Relaxed structures: P-4m2 Ga2AsP(100) [zincblende (110)] on P42/mnm SnO2(110)

3 cells of Ga2AsP(100) on 3 of SnO2(110), with [011] along [1-10]; the film is strained by +0.2% and −1.2% in the plane and +0.5% along its normal. The learned potential PET-MAD placed the film on the substrate, for up to three pairs of terminations. DFT then relaxed up to 6 Å on each side of the interface, with the rest of the substrate held and the rest of the film rigid, and the same atoms of each slab alone.

The interface (18 As, 36 Ga, 72 O, 18 P and 36 Sn atoms), relaxed in r2SCAN+rVV10:
180
Lattice="0 6.7203 0 -9.6145 0 0 0 0 56" pbc="T T F"
O -6.411 0 6.626
O -3.206 0 6.626
O -0.001 0 6.626
O -8.012 2.111 7.799
O -4.807 2.111 7.799
O -1.602 2.111 7.799
O -8.013 4.6 7.796
O -4.808 4.6 7.796
O -1.603 4.6 7.796
Sn -8.012 6.716 7.791
Sn -4.808 6.716 7.791
Sn -1.603 6.716 7.791
Sn -6.411 3.356 8.061
Sn -3.206 3.356 8.061
Sn -0.001 3.356 8.061
O -9.613 6.716 9.239
O -6.408 6.716 9.239
O -3.203 6.716 9.239
O -6.41 3.359 10.054
O -3.205 3.359 10.054
O -0.001 3.359 10.054
O -8.012 1.313 11.332
O -4.807 1.313 11.332
O -1.602 1.313 11.332
O -8.012 5.403 11.333
O -4.807 5.403 11.333
O -1.603 5.403 11.333
Sn -6.41 6.718 11.285
Sn -3.205 6.718 11.285
Sn 0 6.718 11.285
Sn -8.012 3.358 11.374
Sn -4.808 3.358 11.374
Sn -1.603 3.358 11.374
O -6.41 3.36 12.631
O -3.205 3.36 12.631
O 0 3.36 12.631
O -6.41 0 13.379
O -3.205 0 13.379
O 0 0 13.379
Sn -8.012 0 14.685
Sn -4.807 0 14.685
Sn -1.602 0 14.685
O -8.012 2.054 14.685
O -4.807 2.054 14.685
O -1.602 2.054 14.685
Sn -6.41 3.36 14.685
Sn -3.205 3.36 14.685
Sn 0 3.36 14.685
O -8.012 4.666 14.685
O -4.807 4.666 14.685
O -1.602 4.666 14.685
O -6.41 0 15.991
O -3.205 0 15.991
O 0 0 15.991
O -6.41 3.36 16.739
O -3.205 3.36 16.739
O 0 3.36 16.739
Sn -6.41 0 18.045
Sn -3.205 0 18.045
Sn 0 0 18.045
O -8.012 1.306 18.045
O -4.807 1.306 18.045
O -1.602 1.306 18.045
Sn -8.012 3.36 18.045
Sn -4.807 3.36 18.045
Sn -1.602 3.36 18.045
O -8.012 5.414 18.045
O -4.807 5.414 18.045
O -1.602 5.414 18.045
O -6.41 3.36 19.351
O -3.205 3.36 19.351
O 0 3.36 19.351
O -6.41 0 20.099
O -3.205 0 20.099
O 0 0 20.099
Sn -4.813 0 21.429
O -1.601 2.049 21.373
O -8.007 2.06 21.438
O -4.812 2.055 21.392
Sn -3.201 3.348 21.391
Sn -6.4 3.364 21.395
Sn -0.009 3.363 21.364
O -8.006 4.658 21.405
O -4.798 4.662 21.416
O -1.616 4.663 21.373
Sn -8.009 6.718 21.433
Sn -1.605 6.715 21.405
O -3.201 0.03 22.716
O -0.014 6.695 22.718
O -6.411 6.699 22.753
O -3.171 3.311 23.44
O -0.05 3.378 23.38
O -6.366 3.38 23.465
Sn -8.037 3.291 24.584
O -8.073 1.254 24.7
O -4.808 1.4 24.668
Sn -1.596 3.339 24.731
O -8.051 5.324 24.723
O -4.754 5.414 24.713
O -1.655 5.401 24.703
Sn -3.224 0.087 24.779
O -1.571 1.285 24.795
Sn -4.735 3.404 24.758
Sn -0.02 6.63 24.791
Sn -6.432 6.679 24.858
O -9.57 3.073 25.917
O -6.433 3.421 26.104
O -3.124 3.566 26.132
P -3.632 0.291 27.407
Ga -6.014 0.444 27.409
P -0.391 5.479 27.513
P -6.8 2.726 27.579
Ga -2.707 4.86 27.551
Ga -9.124 3.313 27.715
Ga -2.82 1.497 29.335
As -0.412 1.862 29.44
As -3.581 3.787 29.494
Ga -5.987 3.906 29.47
As -6.823 6.175 29.453
Ga -9.242 6.309 29.524
P -3.577 0.538 31.382
Ga -5.947 0.608 31.396
P -6.806 2.816 31.407
Ga -9.185 2.922 31.436
Ga -2.754 5.054 31.403
P -0.395 5.127 31.423
Ga -2.814 1.661 33.371
As -0.388 1.711 33.372
Ga -6.019 3.901 33.371
As -3.593 3.951 33.372
Ga -9.223 6.141 33.371
As -6.798 6.191 33.372
Ga -5.97 0.625 35.338
P -3.596 0.591 35.337
P -6.801 2.831 35.337
Ga -9.175 2.865 35.338
Ga -2.765 5.105 35.338
P -0.391 5.072 35.337
Ga -2.814 1.661 37.303
As -0.388 1.711 37.304
Ga -6.019 3.901 37.303
As -3.593 3.951 37.304
Ga -9.223 6.141 37.303
As -6.798 6.191 37.304
Ga -5.97 0.625 39.27
P -3.596 0.591 39.269
P -6.801 2.831 39.269
Ga -9.175 2.865 39.27
Ga -2.765 5.105 39.27
P -0.391 5.072 39.269
Ga -2.814 1.661 41.235
As -0.388 1.711 41.236
Ga -6.019 3.901 41.235
As -3.593 3.951 41.236
Ga -9.223 6.141 41.235
As -6.798 6.191 41.236
Ga -5.97 0.625 43.203
P -3.596 0.591 43.202
P -6.801 2.831 43.202
Ga -9.175 2.865 43.203
Ga -2.765 5.105 43.203
P -0.391 5.072 43.202
Ga -2.801 1.688 45.135
Ga -6.006 3.928 45.135
Ga -9.211 6.168 45.135
As -0.368 1.744 45.197
As -3.573 3.984 45.197
As -6.778 6.224 45.197
P -3.591 0.596 47.092
P -6.795 2.837 47.092
P -0.386 5.077 47.092
Ga -5.967 0.622 47.244
Ga -9.171 2.862 47.244
Ga -2.762 5.103 47.244
Ga -2.571 2.014 48.639
Ga -5.776 4.254 48.639
Ga -8.981 6.494 48.639
As -0.29 1.86 49.378
As -3.494 4.101 49.378
As -6.699 6.341 49.378

The strained slab of P-4m2 Ga2AsP(100) [zincblende (110)] alone (18 As, 36 Ga and 18 P atoms), relaxed in r2SCAN+rVV10:
72
Lattice="0 6.7203 0 -9.6145 0 0 0 0 35.84" pbc="T T F"
P -3.519 0.71 6.887
P -6.724 2.95 6.887
P -0.315 5.191 6.887
Ga -5.775 0.902 7.433
Ga -8.979 3.142 7.433
Ga -2.57 5.382 7.433
Ga -2.852 1.626 8.97
As -0.423 1.677 9.012
Ga -6.057 3.866 8.97
As -3.628 3.917 9.012
Ga -9.262 6.107 8.97
As -6.833 6.157 9.012
Ga -5.985 0.601 10.99
P -3.611 0.574 10.975
Ga -9.19 2.841 10.99
P -6.815 2.814 10.975
Ga -2.78 5.081 10.99
P -0.406 5.054 10.975
Ga -2.841 1.637 12.944
As -0.415 1.687 12.946
Ga -6.046 3.877 12.944
As -3.62 3.927 12.946
Ga -9.251 6.117 12.944
As -6.825 6.167 12.946
Ga -5.997 0.601 14.912
P -3.623 0.567 14.911
Ga -9.202 2.841 14.912
P -6.828 2.807 14.911
P -0.418 5.048 14.911
Ga -2.792 5.081 14.912
Ga -2.841 1.637 16.877
As -0.415 1.687 16.878
Ga -6.046 3.877 16.877
As -3.62 3.927 16.878
Ga -9.251 6.117 16.877
As -6.825 6.167 16.878
Ga -5.997 0.601 18.844
P -3.623 0.567 18.843
Ga -9.202 2.841 18.844
P -6.828 2.807 18.843
P -0.418 5.048 18.843
Ga -2.792 5.081 18.844
Ga -2.841 1.637 20.809
As -0.415 1.687 20.81
Ga -6.046 3.877 20.809
As -3.62 3.927 20.81
Ga -9.251 6.117 20.809
As -6.825 6.167 20.81
Ga -5.997 0.601 22.776
P -3.623 0.567 22.776
Ga -9.202 2.841 22.776
P -6.828 2.807 22.776
P -0.418 5.048 22.776
Ga -2.792 5.081 22.776
Ga -2.828 1.664 24.709
Ga -6.033 3.904 24.709
Ga -9.238 6.144 24.709
As -0.395 1.72 24.771
As -3.6 3.96 24.771
As -6.805 6.2 24.771
P -3.618 0.572 26.666
P -6.823 2.812 26.666
P -0.413 5.053 26.666
Ga -5.994 0.598 26.818
Ga -9.199 2.838 26.818
Ga -2.789 5.079 26.818
Ga -2.598 1.99 28.213
Ga -5.803 4.23 28.213
Ga -9.008 6.47 28.213
As -0.317 1.836 28.952
As -3.521 4.077 28.952
As -6.726 6.317 28.952

The interface (18 As, 36 Ga, 72 O, 18 P and 36 Sn atoms), relaxed in r2SCAN+rVV10:
180
Lattice="0 6.7203 0 -9.6145 0 0 0 0 56" pbc="T T F"
O -6.411 0 6.668
O -3.206 0 6.668
O -0.001 0 6.668
O -8.012 2.111 7.841
O -4.807 2.111 7.841
O -1.602 2.111 7.841
O -8.013 4.6 7.838
O -4.808 4.6 7.838
O -1.603 4.6 7.838
Sn -8.012 6.716 7.833
Sn -4.808 6.716 7.833
Sn -1.603 6.716 7.833
Sn -6.411 3.356 8.104
Sn -3.206 3.356 8.104
Sn -0.001 3.356 8.104
O -9.613 6.716 9.281
O -6.408 6.716 9.281
O -3.203 6.716 9.281
O -6.41 3.359 10.097
O -3.205 3.359 10.097
O -0.001 3.359 10.097
Sn -6.41 6.718 11.327
Sn -3.205 6.718 11.327
Sn 0 6.718 11.327
O -8.012 1.313 11.374
O -4.807 1.313 11.374
O -1.602 1.313 11.374
Sn -8.012 3.358 11.417
Sn -4.808 3.358 11.417
Sn -1.603 3.358 11.417
O -8.012 5.403 11.375
O -4.807 5.403 11.375
O -1.603 5.403 11.375
O -6.41 3.36 12.673
O -3.205 3.36 12.673
O 0 3.36 12.673
O -6.41 0 13.421
O -3.205 0 13.421
O 0 0 13.421
Sn -8.012 0 14.727
Sn -4.807 0 14.727
Sn -1.602 0 14.727
O -8.012 2.054 14.727
O -4.807 2.054 14.727
O -1.602 2.054 14.727
Sn -6.41 3.36 14.727
Sn -3.205 3.36 14.727
Sn 0 3.36 14.727
O -8.012 4.666 14.727
O -4.807 4.666 14.727
O -1.602 4.666 14.727
O -6.41 0 16.033
O -3.205 0 16.033
O 0 0 16.033
O -6.41 3.36 16.781
O -3.205 3.36 16.781
O 0 3.36 16.781
Sn -6.41 0 18.087
Sn -3.205 0 18.087
Sn 0 0 18.087
O -8.012 1.306 18.087
O -4.807 1.306 18.087
O -1.602 1.306 18.087
Sn -8.012 3.36 18.087
Sn -4.807 3.36 18.087
Sn -1.602 3.36 18.087
O -8.012 5.414 18.087
O -4.807 5.414 18.087
O -1.602 5.414 18.087
O -6.41 3.36 19.393
O -3.205 3.36 19.393
O 0 3.36 19.393
O -6.41 0 20.142
O -3.205 0 20.142
O 0 0 20.142
O -8.011 2.051 21.424
O -1.605 2.056 21.435
Sn -9.611 3.349 21.437
Sn -6.417 3.362 21.414
Sn -3.197 3.364 21.434
O -8.024 4.663 21.43
O -4.805 4.66 21.446
Sn -8.013 6.717 21.435
Sn -1.611 0.001 21.465
O -4.803 2.059 21.475
O -1.591 4.663 21.459
Sn -4.802 6.718 21.47
O -9.61 0.03 22.746
O -6.423 6.706 22.751
O -3.206 6.702 22.794
O -6.451 3.371 23.443
O -9.585 3.308 23.499
O -3.167 3.378 23.491
O -1.616 1.386 24.718
Sn -4.822 3.297 24.652
O -4.843 5.335 24.747
O -8.058 5.402 24.733
Sn -0.015 0.083 24.789
O -7.98 1.291 24.82
O -4.854 1.257 24.763
Sn -8.004 3.344 24.789
Sn -1.546 3.4 24.8
O -1.551 5.419 24.762
Sn -6.424 6.643 24.808
Sn -3.225 6.676 24.903
O -6.37 3.069 26.004
O -3.225 3.446 26.086
O -9.537 3.576 26.203
Ga -2.832 0.369 27.5
As -0.395 0.368 27.47
As -6.767 5.58 27.534
Ga -9.14 4.847 27.64
As -3.573 2.725 27.744
Ga -5.952 3.329 27.817
Ga -9.131 1.636 29.419
P -6.78 1.927 29.55
P -0.321 3.851 29.588
Ga -2.663 4.063 29.559
P -3.57 6.237 29.563
Ga -5.929 6.454 29.575
Ga -2.754 0.594 31.495
As -0.332 0.599 31.468
Ga -5.997 2.913 31.533
As -3.561 2.876 31.487
Ga -9.172 5.035 31.496
As -6.759 5.198 31.488
Ga -9.13 1.799 33.458
P -6.756 1.766 33.457
Ga -2.721 4.04 33.458
P -0.347 4.006 33.457
P -3.551 6.247 33.457
Ga -5.926 6.28 33.458
Ga -2.769 0.596 35.423
As -0.344 0.645 35.424
Ga -5.974 2.836 35.423
As -3.549 2.886 35.424
Ga -9.179 5.076 35.423
As -6.753 5.126 35.424
Ga -9.13 1.799 37.391
P -6.756 1.766 37.39
Ga -2.721 4.04 37.391
P -0.347 4.006 37.39
P -3.551 6.247 37.39
Ga -5.926 6.28 37.391
Ga -2.769 0.596 39.355
As -0.344 0.645 39.357
Ga -5.974 2.836 39.355
As -3.549 2.886 39.357
Ga -9.179 5.076 39.355
As -6.753 5.126 39.357
Ga -9.13 1.799 41.323
P -6.756 1.766 41.322
Ga -2.721 4.04 41.323
P -0.347 4.006 41.322
P -3.551 6.247 41.322
Ga -5.926 6.28 41.323
Ga -2.769 0.596 43.287
As -0.344 0.645 43.289
Ga -5.974 2.836 43.287
As -3.549 2.886 43.289
Ga -9.179 5.076 43.287
As -6.753 5.126 43.289
Ga -9.116 1.798 45.243
Ga -2.706 4.038 45.243
Ga -5.911 6.279 45.243
P -6.739 1.776 45.257
P -0.329 4.016 45.257
P -3.534 6.256 45.257
As -0.347 0.642 47.219
As -3.551 2.882 47.219
As -6.756 5.122 47.219
Ga -2.774 0.596 47.265
Ga -5.979 2.836 47.265
Ga -9.184 5.076 47.265
Ga -8.905 2.096 48.805
Ga -2.496 4.336 48.805
Ga -5.7 6.576 48.805
P -6.649 1.908 49.345
P -0.239 4.148 49.345
P -3.444 6.388 49.345

The strained slab of P-4m2 Ga2AsP(100) [zincblende (110)] alone (18 As, 36 Ga and 18 P atoms), relaxed in r2SCAN+rVV10:
72
Lattice="0 6.7203 0 -9.6145 0 0 0 0 35.84" pbc="T T F"
As -0.274 0.773 6.888
As -3.479 3.013 6.889
As -6.682 5.255 6.889
Ga -2.557 0.926 7.625
Ga -5.762 3.167 7.626
Ga -8.965 5.405 7.626
Ga -9.158 1.773 9.023
Ga -2.748 4.012 9.023
Ga -5.953 6.254 9.023
P -6.782 1.748 9.171
P -0.371 3.987 9.171
P -3.576 6.227 9.169
Ga -2.791 0.595 11.13
As -0.357 0.651 11.068
Ga -5.995 2.835 11.13
As -3.562 2.892 11.069
Ga -9.2 5.075 11.13
As -6.766 5.132 11.068
P -6.788 1.74 13.064
Ga -9.163 1.773 13.065
Ga -2.753 4.013 13.065
P -0.379 3.98 13.064
P -3.584 6.22 13.064
Ga -5.958 6.253 13.065
Ga -2.802 0.569 15.03
As -0.376 0.619 15.031
Ga -6.006 2.809 15.03
As -3.581 2.859 15.031
Ga -9.211 5.049 15.03
As -6.786 5.099 15.031
P -6.788 1.74 16.996
Ga -9.163 1.773 16.997
Ga -2.753 4.013 16.997
P -0.379 3.98 16.996
P -3.584 6.22 16.996
Ga -5.958 6.253 16.997
Ga -2.802 0.569 18.962
As -0.376 0.619 18.963
Ga -6.006 2.809 18.962
As -3.581 2.859 18.963
Ga -9.211 5.049 18.962
As -6.786 5.099 18.963
P -6.788 1.74 20.928
Ga -9.163 1.773 20.929
Ga -2.753 4.013 20.929
P -0.379 3.98 20.928
P -3.584 6.22 20.928
Ga -5.958 6.253 20.929
Ga -2.802 0.569 22.894
As -0.376 0.619 22.895
Ga -6.006 2.809 22.894
As -3.581 2.859 22.895
Ga -9.211 5.049 22.894
As -6.786 5.099 22.895
Ga -9.148 1.772 24.849
Ga -2.738 4.012 24.849
Ga -5.943 6.252 24.849
P -6.771 1.749 24.864
P -0.362 3.989 24.864
P -3.567 6.229 24.864
As -0.379 0.615 26.826
As -3.584 2.855 26.826
As -6.788 5.095 26.826
Ga -2.807 0.569 26.872
Ga -6.011 2.809 26.872
Ga -9.216 5.05 26.872
Ga -8.938 2.069 28.412
Ga -2.528 4.309 28.412
Ga -5.733 6.55 28.412
P -6.681 1.881 28.952
P -0.271 4.122 28.952
P -3.476 6.362 28.952
